Relaxed structures from a DFT study of CH3CH2OH adsorbed on Mo(110) precovered with 10.7 F per nm²

They can include metastable forms and reference structures, such as a clean host or a free molecule. Learned potentials proposed many of the starting structures, and made any amorphous part.

A slab (C2F12H6Mo64O), relaxed in rev-vdW-DF2 with the first 32 atoms held:
85
Lattice="10.9074 0 0 -3.6358 10.2836 0 0 0 25" pbc="T T F"
Mo 0 0 6
Mo 2.727 0 6
Mo 5.454 0 6
Mo 8.181 0 6
Mo -0.909 2.571 6
Mo 1.818 2.571 6
Mo 4.545 2.571 6
Mo 7.272 2.571 6
Mo -1.818 5.142 6
Mo 0.909 5.142 6
Mo 3.636 5.142 6
Mo 6.363 5.142 6
Mo -2.727 7.713 6
Mo 0 7.713 6
Mo 2.727 7.713 6
Mo 5.454 7.713 6
Mo 0.909 1.285 8.226
Mo 3.636 1.285 8.226
Mo 6.363 1.285 8.226
Mo 9.089 1.285 8.226
Mo 0 3.856 8.226
Mo 2.727 3.856 8.226
Mo 5.454 3.856 8.226
Mo 8.181 3.856 8.226
Mo -0.909 6.427 8.226
Mo 1.818 6.427 8.226
Mo 4.545 6.427 8.226
Mo 7.272 6.427 8.226
Mo -1.818 8.998 8.226
Mo 0.909 8.998 8.226
Mo 3.636 8.998 8.226
Mo 6.363 8.998 8.226
Mo -1.817 5.149 10.407
Mo 3.656 5.138 10.423
Mo 6.35 5.125 10.444
Mo -3.628 10.272 10.412
Mo 1.843 10.272 10.433
Mo 2.751 0.002 10.467
Mo -0.891 2.562 10.475
Mo 1.836 2.557 10.487
Mo 4.549 2.564 10.465
Mo 7.276 2.572 10.482
Mo 0.904 5.16 10.454
Mo -2.713 7.714 10.496
Mo -0.006 7.71 10.518
Mo 2.731 7.716 10.489
Mo 5.452 7.704 10.496
Mo 4.571 10.267 10.501
Mo 7.394 6.319 12.505
Mo 0.976 1.245 12.631
Mo 6.379 1.295 12.61
Mo 8.173 3.815 12.598
Mo -0.113 3.904 12.566
Mo 2.723 3.878 12.598
Mo 1.931 6.254 12.624
Mo -1.888 9.008 12.582
Mo 3.84 1.15 12.673
Mo 9.337 1.13 12.661
Mo 5.48 3.921 12.692
Mo 4.487 6.409 12.703
Mo 3.594 8.902 12.712
Mo 0.963 9.088 12.697
Mo 6.421 9.05 12.738
Mo -0.872 6.283 12.804
F 1.197 3.088 14.015
F -0.52 8.306 14.042
F 7.682 0.474 14.065
F 9.367 2.854 14.104
F 3.944 2.966 14.059
F 6.722 2.975 14.116
F 4.986 8.096 14.131
F 2.344 0.772 14.191
F 5.255 5.328 14.316
F 0.688 6.132 14.321
F 2.209 8.776 14.332
F 7.723 8.871 14.418
O 8.413 6.444 14.581
H 8.236 7.403 14.823
H 8.557 4.589 15.47
C 8.302 5.605 15.797
H 7.244 5.628 16.098
H -0.625 6.096 16.511
C -1.666 6.118 16.861
H -1.921 7.147 17.157
H -1.751 5.481 17.753

A slab (C2F12H6Mo64O), relaxed in rev-vdW-DF2 with the first 32 atoms held:
85
Lattice="10.9074 0 0 -3.6358 10.2836 0 0 0 25" pbc="T T F"
Mo 0 0 6
Mo 2.727 0 6
Mo 5.454 0 6
Mo 8.181 0 6
Mo -0.909 2.571 6
Mo 1.818 2.571 6
Mo 4.545 2.571 6
Mo 7.272 2.571 6
Mo -1.818 5.142 6
Mo 0.909 5.142 6
Mo 3.636 5.142 6
Mo 6.363 5.142 6
Mo -2.727 7.713 6
Mo 0 7.713 6
Mo 2.727 7.713 6
Mo 5.454 7.713 6
Mo 0.909 1.285 8.226
Mo 3.636 1.285 8.226
Mo 6.363 1.285 8.226
Mo 9.089 1.285 8.226
Mo 0 3.856 8.226
Mo 2.727 3.856 8.226
Mo 5.454 3.856 8.226
Mo 8.181 3.856 8.226
Mo -0.909 6.427 8.226
Mo 1.818 6.427 8.226
Mo 4.545 6.427 8.226
Mo 7.272 6.427 8.226
Mo -1.818 8.998 8.226
Mo 0.909 8.998 8.226
Mo 3.636 8.998 8.226
Mo 6.363 8.998 8.226
Mo 5.477 0.002 10.412
Mo 8.199 0.005 10.437
Mo 9.98 2.587 10.442
Mo -1.789 5.136 10.447
Mo 3.639 5.154 10.414
Mo 6.362 5.152 10.436
Mo -3.592 10.275 10.445
Mo 1.829 2.585 10.466
Mo 4.553 2.57 10.485
Mo 7.277 2.572 10.501
Mo 0.914 5.121 10.46
Mo 0.012 7.72 10.484
Mo 2.729 7.712 10.531
Mo 5.439 7.718 10.524
Mo 8.152 7.738 10.452
Mo -0.871 10.253 10.488
Mo 0.849 1.346 12.527
Mo -1.005 6.488 12.533
Mo 3.826 1.149 12.636
Mo 6.464 1.238 12.65
Mo 9.211 1.163 12.585
Mo 2.647 3.84 12.642
Mo 5.348 3.911 12.589
Mo 1.896 6.297 12.603
Mo 7.324 6.291 12.6
Mo 3.587 9.042 12.601
Mo 8.156 3.955 12.696
Mo 6.371 9.097 12.716
Mo -0.016 3.71 12.759
Mo 4.566 6.25 12.769
Mo -1.823 8.841 12.774
Mo 0.896 9.103 12.78
F 2.166 0.718 14.03
F 3.947 2.899 14.064
F 6.633 3.186 14.079
F 0.307 5.954 14.069
F 7.938 1.08 14.235
F 4.932 8.638 14.179
F 1.407 3.591 14.341
F 9.46 3.704 14.304
F 6.112 6.371 14.295
F -0.388 8.615 14.342
F 7.673 8.891 14.325
F 2.302 8.881 14.368
O 3.202 6.489 14.598
H 3.014 7.436 14.845
H 3.413 4.652 15.52
C 3.377 5.698 15.846
H 4.357 5.989 16.252
H 1.276 5.658 16.352
C 2.233 5.967 16.791
H 2.18 7.032 17.065
H 2.396 5.391 17.714

A slab (C2F12H6Mo64O), relaxed in rev-vdW-DF2 with the first 32 atoms held:
85
Lattice="10.9074 0 0 -3.6358 10.2836 0 0 0 25" pbc="T T F"
Mo 0 0 6
Mo 2.727 0 6
Mo 5.454 0 6
Mo 8.181 0 6
Mo -0.909 2.571 6
Mo 1.818 2.571 6
Mo 4.545 2.571 6
Mo 7.272 2.571 6
Mo -1.818 5.142 6
Mo 0.909 5.142 6
Mo 3.636 5.142 6
Mo 6.363 5.142 6
Mo -2.727 7.713 6
Mo 0 7.713 6
Mo 2.727 7.713 6
Mo 5.454 7.713 6
Mo 0.909 1.285 8.226
Mo 3.636 1.285 8.226
Mo 6.363 1.285 8.226
Mo 9.089 1.285 8.226
Mo 0 3.856 8.226
Mo 2.727 3.856 8.226
Mo 5.454 3.856 8.226
Mo 8.181 3.856 8.226
Mo -0.909 6.427 8.226
Mo 1.818 6.427 8.226
Mo 4.545 6.427 8.226
Mo 7.272 6.427 8.226
Mo -1.818 8.998 8.226
Mo 0.909 8.998 8.226
Mo 3.636 8.998 8.226
Mo 6.363 8.998 8.226
Mo -1.798 5.138 10.424
Mo 0.898 5.127 10.447
Mo 3.638 5.149 10.407
Mo -3.609 10.273 10.433
Mo 1.827 10.271 10.412
Mo 8.205 0.002 10.465
Mo -0.904 2.565 10.465
Mo 1.822 2.572 10.481
Mo 4.562 2.562 10.475
Mo 7.29 2.557 10.486
Mo 6.358 5.16 10.452
Mo -2.723 7.718 10.489
Mo -0.002 7.704 10.496
Mo 2.741 7.713 10.498
Mo 5.449 7.71 10.518
Mo -0.883 10.267 10.501
Mo 1.938 6.316 12.508
Mo 6.43 1.243 12.63
Mo 0.925 1.298 12.608
Mo 2.713 3.815 12.598
Mo 5.341 3.903 12.568
Mo 8.17 3.878 12.597
Mo 7.378 6.255 12.625
Mo 3.568 9.01 12.581
Mo 3.882 1.127 12.66
Mo 9.293 1.152 12.671
Mo 0.028 3.918 12.693
Mo -0.973 6.409 12.701
Mo -1.858 8.901 12.713
Mo 0.967 9.046 12.738
Mo 6.418 9.089 12.695
Mo 4.581 6.277 12.806
F 6.648 3.085 14.017
F 4.941 8.33 14.047
F 2.229 0.476 14.064
F 3.914 2.853 14.098
F 1.269 2.982 14.125
F 9.394 2.964 14.055
F -0.467 8.095 14.133
F 7.799 0.772 14.189
F -0.225 5.317 14.316
F 6.133 6.143 14.325
F 7.665 8.781 14.332
F 2.277 8.855 14.41
O 3.046 6.442 14.584
H 2.871 7.399 14.827
H 3.001 4.585 15.484
C 3.098 5.625 15.82
H 4.101 5.775 16.246
H 1.004 5.883 16.294
C 1.988 6.033 16.758
H 2.089 7.086 17.063
H 2.043 5.414 17.665

A slab (C2F12H6Mo64O), relaxed in rev-vdW-DF2 with the first 32 atoms held:
85
Lattice="10.9074 0 0 -3.6358 10.2836 0 0 0 25" pbc="T T F"
Mo 0 0 6
Mo 2.727 0 6
Mo 5.454 0 6
Mo 8.181 0 6
Mo -0.909 2.571 6
Mo 1.818 2.571 6
Mo 4.545 2.571 6
Mo 7.272 2.571 6
Mo -1.818 5.142 6
Mo 0.909 5.142 6
Mo 3.636 5.142 6
Mo 6.363 5.142 6
Mo -2.727 7.713 6
Mo 0 7.713 6
Mo 2.727 7.713 6
Mo 5.454 7.713 6
Mo 0.909 1.285 8.226
Mo 3.636 1.285 8.226
Mo 6.363 1.285 8.226
Mo 9.089 1.285 8.226
Mo 0 3.856 8.226
Mo 2.727 3.856 8.226
Mo 5.454 3.856 8.226
Mo 8.181 3.856 8.226
Mo -0.909 6.427 8.226
Mo 1.818 6.427 8.226
Mo 4.545 6.427 8.226
Mo 7.272 6.427 8.226
Mo -1.818 8.998 8.226
Mo 0.909 8.998 8.226
Mo 3.636 8.998 8.226
Mo 6.363 8.998 8.226
Mo 2.76 0.012 10.448
Mo 4.568 2.563 10.439
Mo 0.908 5.15 10.424
Mo 6.351 5.143 10.44
Mo 3.624 5.161 10.412
Mo 9.077 5.155 10.418
Mo -3.624 10.281 10.416
Mo 1.829 10.281 10.415
Mo 8.206 0.005 10.466
Mo -0.884 2.558 10.483
Mo 1.821 2.561 10.457
Mo 7.291 2.554 10.488
Mo 0.003 7.701 10.528
Mo 2.744 7.712 10.522
Mo 5.461 7.695 10.541
Mo -2.714 7.706 10.564
Mo 2.739 3.796 12.533
Mo 5.294 3.875 12.546
Mo 3.792 1.191 12.636
Mo 6.369 1.277 12.64
Mo -0.124 3.901 12.583
Mo 8.122 3.87 12.588
Mo 3.556 9.023 12.61
Mo -1.864 9.091 12.637
Mo 9.312 1.16 12.682
Mo 1.056 1.254 12.659
Mo 1.855 6.302 12.665
Mo 0.963 9.065 12.696
Mo 6.392 9.117 12.684
Mo 7.322 6.21 12.763
Mo -0.859 6.258 12.754
Mo 4.564 6.263 12.788
F 6.587 3.089 14.031
F 1.224 3.173 14.041
F 9.374 2.99 14.077
F 4.95 8.443 14.093
F -0.495 8.508 14.115
F 7.776 0.77 14.157
F 7.687 8.662 14.225
F 2.51 1.019 14.284
F 0.564 6.168 14.333
F -2.18 6.266 14.35
F 5.999 6.138 14.369
F 2.276 8.841 14.392
O 3.192 6.448 14.567
H 2.981 7.386 14.844
H 2.726 4.635 15.456
C 3.222 5.565 15.765
H 4.284 5.372 15.97
H 1.464 6.445 16.668
C 2.515 6.243 16.913
H 3.016 7.184 17.187
H 2.548 5.58 17.789

A slab (F12Mo64), relaxed in rev-vdW-DF2 with the first 32 atoms held:
76
Lattice="10.9074 0 0 -3.6358 10.2836 0 0 0 25" pbc="T T F"
Mo 0 0 6
Mo 2.727 0 6
Mo 5.454 0 6
Mo 8.181 0 6
Mo -0.909 2.571 6
Mo 1.818 2.571 6
Mo 4.545 2.571 6
Mo 7.272 2.571 6
Mo -1.818 5.142 6
Mo 0.909 5.142 6
Mo 3.636 5.142 6
Mo 6.363 5.142 6
Mo -2.727 7.713 6
Mo 0 7.713 6
Mo 2.727 7.713 6
Mo 5.454 7.713 6
Mo 0.909 1.285 8.226
Mo 3.636 1.285 8.226
Mo 6.363 1.285 8.226
Mo 9.089 1.285 8.226
Mo 0 3.856 8.226
Mo 2.727 3.856 8.226
Mo 5.454 3.856 8.226
Mo 8.181 3.856 8.226
Mo -0.909 6.427 8.226
Mo 1.818 6.427 8.226
Mo 4.545 6.427 8.226
Mo 7.272 6.427 8.226
Mo -1.818 8.998 8.226
Mo 0.909 8.998 8.226
Mo 3.636 8.998 8.226
Mo 6.363 8.998 8.226
Mo 9.957 2.584 10.448
Mo 3.655 5.139 10.424
Mo 6.37 5.134 10.437
Mo 1.837 10.274 10.43
Mo 4.553 10.269 10.448
Mo 1.825 2.591 10.481
Mo 4.532 2.577 10.472
Mo 7.255 2.597 10.488
Mo -1.782 5.121 10.463
Mo 0.912 5.125 10.478
Mo -0.004 7.731 10.486
Mo 2.7 7.727 10.48
Mo 5.432 7.741 10.485
Mo 8.143 7.728 10.454
Mo -3.593 10.259 10.46
Mo -0.888 10.258 10.497
Mo 9.169 1.188 12.531
Mo 6.368 1.26 12.544
Mo 0.832 1.382 12.547
Mo 7.326 6.329 12.53
Mo 3.785 1.238 12.634
Mo 1.911 6.361 12.57
Mo 4.5 6.434 12.573
Mo -0.985 6.518 12.556
Mo 5.435 3.892 12.68
Mo 2.684 3.952 12.696
Mo 0.017 3.704 12.765
Mo 8.125 3.972 12.773
Mo -1.813 8.84 12.773
Mo 3.612 8.968 12.761
Mo 6.314 9.113 12.771
Mo 0.887 9.165 12.796
F 2.179 0.949 14.066
F 7.824 1.73 14.054
F 3.979 3.07 14.112
F 0.44 6.297 14.092
F 5.992 6.855 14.069
F 1.404 3.798 14.345
F -1.36 3.917 14.305
F 6.664 4.054 14.341
F -3.192 9.031 14.311
F -0.425 8.831 14.357
F 2.244 8.934 14.353
F 4.908 9.214 14.355
